Relaxed structures from a DFT study of these cases:
- MoCl5 adsorbed on a full inhibitor layer of dichlorodimethylsilane (bound by SiMe2Cl2 + H* → SiC2H6Cl* + HCl; 2.6 per nm²) on amorphous Si3N4 with 4.3 NH2 and 4.3 NH per nm²
- the reaction N-H* + MoCl5 → N-MoCl4* + HCl at a full inhibitor layer of dichlorodimethylsilane (bound by SiMe2Cl2 + H* → SiC2H6Cl* + HCl; 2.6 per nm²) on amorphous Si3N4 with 4.3 NH2 and 4.3 NH per nm²
- the reaction N-[C2H6ClSi]* + MoCl5 → N-MoCl4* + [C2H6ClSi]Cl at a full inhibitor layer of dichlorodimethylsilane (bound by SiMe2Cl2 + H* → SiC2H6Cl* + HCl; 2.6 per nm²) on amorphous Si3N4 with 4.3 NH2 and 4.3 NH per nm²
- MoCl5 adsorbed on a full inhibitor layer of dichlorodimethylsilane (bound by SiMe2Cl2 + H* → SiC2H6Cl* + HCl; 2.6 per nm²), less one molecule per cell, on amorphous Si3N4 with 4.3 NH2 and 4.3 NH per nm²
- the reaction N-H* + MoCl5 → N-MoCl4* + HCl at a full inhibitor layer of dichlorodimethylsilane (bound by SiMe2Cl2 + H* → SiC2H6Cl* + HCl; 2.6 per nm²), less one molecule per cell, on amorphous Si3N4 with 4.3 NH2 and 4.3 NH per nm²
- the reaction N-[C2H6ClSi]* + MoCl5 → N-MoCl4* + [C2H6ClSi]Cl at a full inhibitor layer of dichlorodimethylsilane (bound by SiMe2Cl2 + H* → SiC2H6Cl* + HCl; 2.6 per nm²), less one molecule per cell, on amorphous Si3N4 with 4.3 NH2 and 4.3 NH per nm²

They can include metastable forms and reference structures, such as a clean host or a free molecule. Learned potentials proposed many of the starting structures, and made any amorphous part.

A slab (C4Cl7H38MoN46Si33, net moment 1 μB), relaxed in r2SCAN+rVV10 with the first 39 atoms held:
129
Lattice="10.7284 0 0 0.5929 10.8538 0 0 0 27.5" pbc="T T F"
H 2.188 4.547 6
H 5.754 2.33 6.18
H 10.494 4.261 6.169
H 3.997 7.335 6.398
H 6.981 8.052 6.417
H 3.483 2.948 6.589
H 6.258 10.457 6.727
H 5.228 4.859 6.786
Si 1.007 4.577 6.898
H 1.956 8.568 7.009
H 10.335 1.802 7.178
N 3.734 6.919 7.282
Si 5.192 1.868 7.478
N 3.711 2.662 7.536
N 8.811 6.255 7.483
H 2.967 10.382 7.474
N 5.474 0.144 7.553
H 8.732 0.884 7.605
H 11.187 8.916 7.608
N 0.959 6.191 7.706
Si 7.428 7.49 7.714
N 8.138 0.096 7.828
Si 4.791 5.75 7.882
Si 2.231 7.385 7.867
N 10.335 8.554 8.019
N 1.193 3.546 8.275
Si 10.277 6.88 8.401
N 3.258 10.443 8.433
Si 10.619 2.415 8.501
N 6.178 6.616 8.522
Si 6.697 0.455 8.707
N 6.376 2.136 8.839
Si 2.889 3.427 8.774
Si 9.291 9.658 8.783
Si 8.696 4.95 8.914
N 7.897 8.588 8.904
N 9.094 3.269 8.985
N 3.942 4.813 9.137
N 2.371 7.853 9.543
Si 2.267 0.798 9.617
N 0.546 1.15 9.574
Si 3.48 9.257 9.634
Si 7.501 3.027 9.849
N 9.783 5.977 9.782
N 7.276 4.744 9.897
N 3.082 2.264 10.001
N 4.979 8.627 9.991
Si 6.633 8.926 10.033
Si 6.422 6.201 10.223
N 7.103 10.535 10.344
N 9.651 10.54 10.302
Si 3.928 5.077 10.824
N 3.43 10.561 10.811
Si 10.532 0.27 10.9
Si 1.983 7.045 11.089
N 6.982 7.62 11.145
N 5.007 6.273 11.238
N 2.304 5.323 11.267
Si 10.015 5.742 11.435
N 7.8 2.458 11.468
Si 8.433 10.323 11.493
Si 3.659 2.444 11.63
N 4.646 3.781 11.61
Si 4.737 7.938 11.62
N 0.979 9.666 11.57
N 0.394 7.028 11.732
N 10.506 4.105 11.762
N 3.045 7.994 12.111
N 4.735 1.257 12.247
N 10.488 1.343 12.306
Si 9.44 2.776 12.284
N 9 8.844 12.295
Si 4.37 10.701 12.274
Si 1.422 4.246 12.361
Si 10.656 8.553 12.357
H 5.102 4 12.491
N 8.703 6.029 12.505
Si 6.457 1.748 12.554
N 2.214 2.702 12.58
Si 7.93 7.533 12.566
N 5.205 9.266 12.642
Si 2.141 9.339 12.813
N 7.302 0.296 12.875
Si 1.3 1.395 13.241
H 8.538 5.326 13.219
H 5.99 9.271 13.278
N 2.902 10.814 13.301
H 7.675 0.052 13.782
N 6.259 2.814 13.846
N 0.877 8.71 13.842
N 9.107 3.268 13.901
N 1.259 4.872 13.954
H 0.928 5.828 14.015
H 4.489 6.098 14.024
H 6.935 3.507 14.122
N 7.245 7.827 14.126
H 9.784 3.899 14.317
H 5.469 2.755 14.472
H 7.825 8.555 14.542
H 8.666 2.678 14.591
H 2.058 4.754 14.568
H 4.058 7.696 14.642
C 4.567 6.763 14.888
N 0.942 1.745 14.966
H 0.393 2.605 14.985
H 9.459 6.749 15.038
H 0.302 1.024 15.315
Si 6.307 7.108 15.389
Si 11.146 8.54 15.465
Cl 3.691 3.64 15.747
H 4.05 6.281 15.719
C 10.157 7.022 15.828
Cl 9.767 10.135 15.834
Cl 7.129 5.269 15.95
Cl 3.601 0.462 16.043
H 10.825 6.173 15.989
H 2.393 7.685 16.521
H 2.506 9.45 16.493
C 1.829 8.612 16.648
H 9.583 7.152 16.748
H 5.957 9.187 16.652
Mo 2.284 2.117 16.879
C 6.414 8.217 16.865
Cl 0.801 3.866 17.154
H 7.448 8.392 17.167
H 5.885 7.775 17.711
H 1.467 8.643 17.677
Cl 0.826 0.734 17.991
Cl 3.465 2.455 18.789

A slab (C4Cl2H38N46Si33), relaxed in r2SCAN+rVV10 with the first 39 atoms held:
123
Lattice="10.7284 0 0 0.5929 10.8538 0 0 0 25" pbc="T T F"
H 2.188 4.547 6
H 5.754 2.33 6.18
H 10.494 4.261 6.169
H 3.997 7.335 6.398
H 6.981 8.052 6.418
H 3.483 2.948 6.589
H 6.258 10.457 6.727
H 5.228 4.859 6.786
Si 1.007 4.577 6.898
H 1.956 8.568 7.009
H 10.335 1.802 7.179
N 3.734 6.919 7.282
Si 5.192 1.868 7.478
N 3.711 2.662 7.536
N 8.811 6.255 7.483
H 2.967 10.382 7.474
N 5.474 0.144 7.553
H 8.732 0.884 7.606
H 11.187 8.916 7.608
N 0.959 6.191 7.706
Si 7.428 7.49 7.714
N 8.138 0.096 7.828
Si 4.791 5.75 7.882
Si 2.231 7.385 7.867
N 10.335 8.554 8.019
N 1.193 3.546 8.275
Si 10.277 6.88 8.401
N 3.258 10.443 8.433
Si 10.619 2.415 8.501
N 6.178 6.616 8.522
Si 6.697 0.455 8.707
N 6.376 2.136 8.839
Si 2.889 3.427 8.774
Si 9.291 9.658 8.783
Si 8.696 4.95 8.914
N 7.897 8.588 8.904
N 9.094 3.269 8.985
N 3.942 4.813 9.137
N 2.371 7.853 9.543
Si 2.259 0.795 9.614
N 0.54 1.144 9.56
Si 3.481 9.261 9.636
Si 7.496 3.03 9.848
N 9.789 5.974 9.787
N 7.276 4.747 9.897
N 3.075 2.26 9.995
N 4.979 8.629 9.995
Si 6.63 8.927 10.025
Si 6.419 6.204 10.223
N 7.099 10.534 10.345
N 9.646 10.534 10.301
Si 3.931 5.08 10.824
N 3.414 10.562 10.81
Si 10.529 0.269 10.891
Si 1.991 7.057 11.099
N 5.009 6.276 11.243
N 6.974 7.63 11.154
N 2.313 5.333 11.283
Si 10.029 5.743 11.441
N 7.785 2.458 11.468
Si 8.43 10.32 11.49
Si 3.653 2.442 11.619
N 4.654 3.771 11.585
Si 4.755 7.949 11.631
N 0.972 9.661 11.56
N 0.402 7.032 11.749
N 10.517 4.115 11.807
N 3.055 8.007 12.125
N 4.726 1.252 12.241
N 10.477 1.341 12.278
Si 9.437 2.767 12.282
N 8.994 8.845 12.31
Si 4.338 10.705 12.284
Si 1.439 4.251 12.379
Si 10.654 8.558 12.368
Si 6.439 1.745 12.541
H 5.131 3.975 12.458
N 8.703 6.016 12.498
N 2.226 2.711 12.581
Si 7.938 7.518 12.568
N 5.185 9.27 12.69
Si 2.139 9.366 12.805
N 7.265 0.277 12.876
H 6.108 9.436 13.063
H 8.58 5.332 13.24
Si 1.274 1.423 13.273
N 2.893 10.827 13.315
H 7.723 0.097 13.761
N 6.221 2.83 13.837
N 0.873 8.744 13.849
N 9.043 3.244 13.899
N 1.344 4.886 13.995
H 4.894 5.456 13.955
H 0.959 5.824 14.053
N 7.239 7.747 14.128
H 6.959 3.429 14.178
H 9.834 3.7 14.343
H 4.003 6.941 14.315
H 8.702 2.529 14.53
H 5.483 2.67 14.504
H 2.237 4.897 14.476
H 7.673 8.574 14.533
C 4.703 6.207 14.724
N 0.945 1.849 14.891
H 0.957 2.84 15.097
Si 6.272 6.984 15.325
H 0.203 1.381 15.392
H 9.714 6.885 15.503
Si 0.523 8.82 15.499
H 4.236 5.703 15.576
Cl 9.7 10.269 15.792
H 2.354 10.36 16.105
Cl 7.324 5.377 16.174
C 10.5 7.262 16.163
H 0.529 6.479 16.254
H 5.412 9.071 16.272
H 2.78 8.671 16.414
C 1.974 9.409 16.485
C 5.988 8.229 16.667
H 10.056 7.417 17.148
H 6.934 8.615 17.053
H 5.435 7.796 17.503
H 1.715 9.525 17.538

A slab (C4Cl2H38N46Si33), relaxed in r2SCAN+rVV10 with the first 39 atoms held:
123
Lattice="10.7284 0 0 0.5929 10.8538 0 0 0 25" pbc="T T F"
H 2.188 4.547 6
H 5.754 2.33 6.18
H 10.494 4.261 6.169
H 3.997 7.335 6.398
H 6.981 8.052 6.418
H 3.483 2.948 6.589
H 6.258 10.457 6.727
H 5.228 4.859 6.786
Si 1.007 4.577 6.898
H 1.956 8.568 7.009
H 10.335 1.802 7.179
N 3.734 6.919 7.282
Si 5.192 1.868 7.478
N 3.711 2.662 7.536
N 8.811 6.255 7.483
H 2.967 10.382 7.474
N 5.474 0.144 7.553
H 8.732 0.884 7.606
H 11.187 8.916 7.608
N 0.959 6.191 7.706
Si 7.428 7.49 7.714
N 8.138 0.096 7.828
Si 4.791 5.75 7.882
Si 2.231 7.385 7.867
N 10.335 8.554 8.019
N 1.193 3.546 8.275
Si 10.277 6.88 8.401
N 3.258 10.443 8.433
Si 10.619 2.415 8.501
N 6.178 6.616 8.522
Si 6.697 0.455 8.707
N 6.376 2.136 8.839
Si 2.889 3.427 8.774
Si 9.291 9.658 8.783
Si 8.696 4.95 8.914
N 7.897 8.588 8.904
N 9.094 3.269 8.985
N 3.942 4.813 9.137
N 2.371 7.853 9.543
Si 2.259 0.795 9.614
N 0.54 1.144 9.56
Si 3.481 9.261 9.636
Si 7.496 3.03 9.848
N 9.789 5.973 9.787
N 7.277 4.747 9.897
N 3.075 2.26 9.995
N 4.979 8.629 9.995
Si 6.63 8.927 10.025
Si 6.419 6.204 10.223
N 7.099 10.534 10.345
N 9.645 10.534 10.301
Si 3.931 5.08 10.824
N 3.414 10.562 10.81
Si 10.529 0.269 10.891
Si 1.991 7.058 11.099
N 5.009 6.276 11.243
N 6.974 7.63 11.154
N 2.313 5.334 11.284
Si 10.029 5.743 11.441
N 7.785 2.458 11.468
Si 8.43 10.32 11.491
Si 3.653 2.442 11.619
N 4.655 3.771 11.585
Si 4.755 7.949 11.631
N 0.972 9.661 11.56
N 0.402 7.032 11.75
N 10.518 4.115 11.807
N 3.055 8.007 12.125
N 4.726 1.252 12.241
N 10.477 1.341 12.278
Si 9.437 2.767 12.282
N 8.994 8.845 12.31
Si 4.338 10.705 12.284
Si 1.439 4.251 12.38
Si 10.654 8.558 12.368
Si 6.439 1.745 12.541
H 5.131 3.974 12.459
N 8.703 6.016 12.498
N 2.227 2.711 12.581
Si 7.938 7.518 12.568
N 5.184 9.27 12.69
Si 2.139 9.366 12.805
N 7.265 0.277 12.877
H 6.108 9.436 13.063
H 8.582 5.332 13.24
Si 1.274 1.423 13.273
N 2.893 10.827 13.316
H 7.722 0.097 13.761
N 6.22 2.829 13.837
N 0.873 8.745 13.85
N 9.042 3.244 13.899
H 4.893 5.466 13.944
N 1.344 4.886 13.995
H 0.956 5.822 14.053
N 7.239 7.747 14.128
H 6.957 3.43 14.179
H 9.834 3.698 14.344
H 4.001 6.943 14.327
H 8.699 2.53 14.53
H 5.481 2.669 14.503
H 2.237 4.9 14.476
H 7.673 8.575 14.533
C 4.704 6.206 14.724
N 0.944 1.849 14.891
H 0.959 2.84 15.097
Si 6.274 6.983 15.326
H 0.201 1.383 15.391
H 9.713 6.887 15.507
Si 0.523 8.821 15.5
H 4.243 5.69 15.572
Cl 9.699 10.269 15.793
H 2.354 10.361 16.105
Cl 7.327 5.375 16.171
C 10.501 7.263 16.164
H 0.531 6.479 16.253
H 5.417 9.069 16.275
H 2.78 8.674 16.414
C 1.974 9.411 16.485
C 5.99 8.225 16.67
H 6.936 8.607 17.059
H 10.061 7.418 17.151
H 5.433 7.792 17.503
H 1.715 9.528 17.538

A slab (C4Cl7H38MoN46Si33, net moment 1 μB), relaxed in r2SCAN+rVV10 with the first 39 atoms held:
129
Lattice="10.7284 0 0 0.5929 10.8538 0 0 0 27.5" pbc="T T F"
H 2.188 4.547 6
H 5.754 2.33 6.18
H 10.494 4.261 6.169
H 3.997 7.335 6.398
H 6.981 8.052 6.417
H 3.483 2.948 6.589
H 6.258 10.457 6.727
H 5.228 4.859 6.786
Si 1.007 4.577 6.898
H 1.956 8.568 7.009
H 10.335 1.802 7.178
N 3.734 6.919 7.282
Si 5.192 1.868 7.478
N 3.711 2.662 7.536
N 8.811 6.255 7.483
H 2.967 10.382 7.474
N 5.474 0.144 7.553
H 8.732 0.884 7.605
H 11.187 8.916 7.608
N 0.959 6.191 7.706
Si 7.428 7.49 7.714
N 8.138 0.096 7.828
Si 4.791 5.75 7.882
Si 2.231 7.385 7.867
N 10.335 8.554 8.019
N 1.193 3.546 8.275
Si 10.277 6.88 8.401
N 3.258 10.443 8.433
Si 10.619 2.415 8.501
N 6.178 6.616 8.522
Si 6.697 0.455 8.707
N 6.376 2.136 8.839
Si 2.889 3.427 8.774
Si 9.291 9.658 8.783
Si 8.696 4.95 8.914
N 7.897 8.588 8.904
N 9.094 3.269 8.985
N 3.942 4.813 9.137
N 2.371 7.853 9.543
N 0.545 1.136 9.548
Si 2.265 0.794 9.609
Si 3.486 9.262 9.635
Si 7.502 3.028 9.829
N 9.798 5.963 9.798
N 7.277 4.743 9.895
N 3.091 2.25 9.975
N 4.986 8.643 10.01
Si 6.646 8.924 10.048
Si 6.429 6.207 10.221
N 7.112 10.536 10.345
N 9.652 10.513 10.306
Si 3.928 5.096 10.826
N 3.42 10.565 10.816
Si 10.538 0.248 10.872
Si 1.964 7.073 11.113
N 7.027 7.604 11.129
N 5.007 6.296 11.228
N 2.313 5.349 11.341
N 7.822 2.432 11.418
Si 10.009 5.757 11.469
Si 8.436 10.347 11.51
Si 3.692 2.447 11.582
N 4.658 3.789 11.557
Si 4.716 7.952 11.622
N 0.974 9.656 11.572
N 11.108 7.047 11.774
N 10.51 4.129 11.875
N 3.037 8.006 12.135
N 4.757 1.27 12.222
N 10.513 1.34 12.242
Si 9.433 2.737 12.273
Si 4.385 10.722 12.269
H 5.205 3.941 12.408
Si 1.442 4.227 12.384
Si 10.638 8.577 12.411
N 8.971 8.872 12.367
Si 6.475 1.779 12.524
N 2.239 2.7 12.507
N 8.696 6.039 12.542
Si 7.906 7.54 12.595
N 5.249 9.288 12.607
Si 2.143 9.375 12.816
N 7.406 0.399 12.885
Si 1.301 1.422 13.165
H 8.562 5.364 13.287
N 2.917 10.849 13.315
H 5.709 9.181 13.501
H 4.884 5.572 13.649
N 6.244 2.987 13.684
H 7.976 10.775 13.773
N 9.018 3.09 13.89
N 0.885 8.771 13.871
H 7.038 3.502 14.035
N 1.451 4.723 14.124
N 7.146 7.748 14.144
H 2.351 5.157 14.335
H 0.767 5.45 14.335
H 3.956 6.914 14.34
H 5.489 2.921 14.351
H 9.66 3.637 14.443
H 8.63 2.362 14.476
C 4.686 6.13 14.562
H 7.607 8.526 14.61
N 0.905 1.953 14.796
H 0.223 1.329 15.269
H 4.266 5.448 15.303
Si 6.231 6.821 15.291
H 9.473 7.208 15.438
Si 0.54 8.908 15.528
Cl 3.76 2.762 15.642
H 4.726 1.012 15.723
Cl 5.591 0.014 15.762
Cl 10.002 10.612 15.796
Cl 7.35 5.178 15.894
Mo 1.443 3.207 16.101
H 2.636 10.078 16.116
C 10.236 7.512 16.158
H 10.865 6.644 16.368
H 2.714 8.339 16.456
C 2.074 9.226 16.506
H 5.155 8.532 16.723
Cl 10.082 3.851 16.802
C 5.909 7.756 16.85
Cl 2.291 5.222 16.976
H 9.732 7.773 17.091
H 6.81 8.223 17.251
H 5.547 7.04 17.592
H 1.847 9.416 17.556
Cl 1.59 1.858 17.919

A slab (C4Cl6H37MoN46Si33, net moment 1 μB), relaxed in r2SCAN+rVV10 with the first 39 atoms held:
127
Lattice="10.7284 0 0 0.5929 10.8538 0 0 0 27.5" pbc="T T F"
H 2.188 4.547 6
H 5.754 2.33 6.18
H 10.494 4.261 6.169
H 3.997 7.335 6.398
H 6.981 8.052 6.417
H 3.483 2.948 6.589
H 6.258 10.457 6.727
H 5.228 4.859 6.786
Si 1.007 4.577 6.898
H 1.956 8.568 7.009
H 10.335 1.802 7.178
N 3.734 6.919 7.282
Si 5.192 1.868 7.478
N 3.711 2.662 7.536
N 8.811 6.255 7.483
H 2.967 10.382 7.474
N 5.474 0.144 7.553
H 8.732 0.884 7.605
H 11.187 8.916 7.608
N 0.959 6.191 7.706
Si 7.428 7.49 7.714
N 8.138 0.096 7.828
Si 4.791 5.75 7.882
Si 2.231 7.385 7.867
N 10.335 8.554 8.019
N 1.193 3.546 8.275
Si 10.277 6.88 8.401
N 3.258 10.443 8.433
Si 10.619 2.415 8.501
N 6.178 6.616 8.522
Si 6.697 0.455 8.707
N 6.376 2.136 8.839
Si 2.889 3.427 8.774
Si 9.291 9.658 8.783
Si 8.696 4.95 8.914
N 7.897 8.588 8.904
N 9.094 3.269 8.985
N 3.942 4.813 9.137
N 2.371 7.853 9.543
Si 2.265 0.794 9.611
N 0.546 1.144 9.556
Si 3.483 9.261 9.638
Si 7.497 3.03 9.839
N 9.799 5.964 9.795
N 7.277 4.748 9.895
N 3.095 2.249 9.973
N 4.983 8.637 9.995
Si 6.635 8.93 10.033
Si 6.423 6.208 10.222
N 7.105 10.537 10.345
N 9.647 10.529 10.297
Si 3.933 5.086 10.826
N 3.419 10.565 10.815
Si 10.53 0.259 10.874
Si 1.984 7.07 11.11
N 5.005 6.288 11.227
N 6.984 7.628 11.152
N 2.322 5.343 11.338
N 7.803 2.449 11.442
Si 10.026 5.756 11.462
Si 8.432 10.331 11.498
Si 3.684 2.437 11.584
N 4.662 3.778 11.568
Si 4.746 7.953 11.626
N 0.978 9.665 11.56
N 0.4 7.041 11.767
N 10.522 4.132 11.875
N 3.05 8.017 12.122
N 4.749 1.259 12.22
N 10.481 1.344 12.254
Si 9.423 2.76 12.279
N 8.998 8.859 12.317
Si 4.364 10.719 12.281
H 5.16 3.946 12.441
Si 1.453 4.225 12.388
Si 10.657 8.572 12.388
Si 6.456 1.764 12.537
N 2.231 2.688 12.503
N 8.699 6.034 12.516
Si 7.932 7.541 12.578
N 5.191 9.279 12.665
Si 2.145 9.377 12.809
N 7.299 0.312 12.878
Si 1.281 1.425 13.178
H 6.02 9.326 13.238
N 2.304 0.001 13.311
H 8.567 5.356 13.26
H 5.006 5.615 13.664
H 7.701 0.089 13.778
N 6.23 2.903 13.765
N 8.994 3.174 13.882
N 0.883 8.77 13.859
H 6.96 3.521 14.084
N 1.505 4.721 14.12
N 7.212 7.803 14.121
H 2.421 5.131 14.312
H 3.959 6.916 14.254
H 5.455 2.82 14.41
H 9.688 3.658 14.436
H 0.844 5.46 14.361
H 8.537 2.504 14.485
C 4.729 6.197 14.543
H 7.709 8.573 14.564
N 0.848 1.958 14.788
H 10.798 1.424 15.207
H 4.329 5.513 15.295
Si 6.212 7.004 15.285
H 9.546 7.142 15.489
Si 0.526 8.938 15.509
Cl 3.707 2.502 15.666
Cl 9.884 10.588 15.717
Mo 1.486 3.193 16.083
Cl 7.261 5.417 16.123
H 2.541 10.25 16.098
C 10.295 7.518 16.19
H 5.283 9.074 16.233
H 10.974 6.695 16.427
H 2.72 8.521 16.45
C 2.028 9.368 16.49
C 5.84 8.22 16.628
Cl 10.132 4.006 16.701
Cl 2.435 5.165 16.962
H 9.78 7.783 17.115
H 6.76 8.595 17.084
H 5.244 7.756 17.416
H 1.781 9.55 17.537
Cl 1.464 1.897 17.945
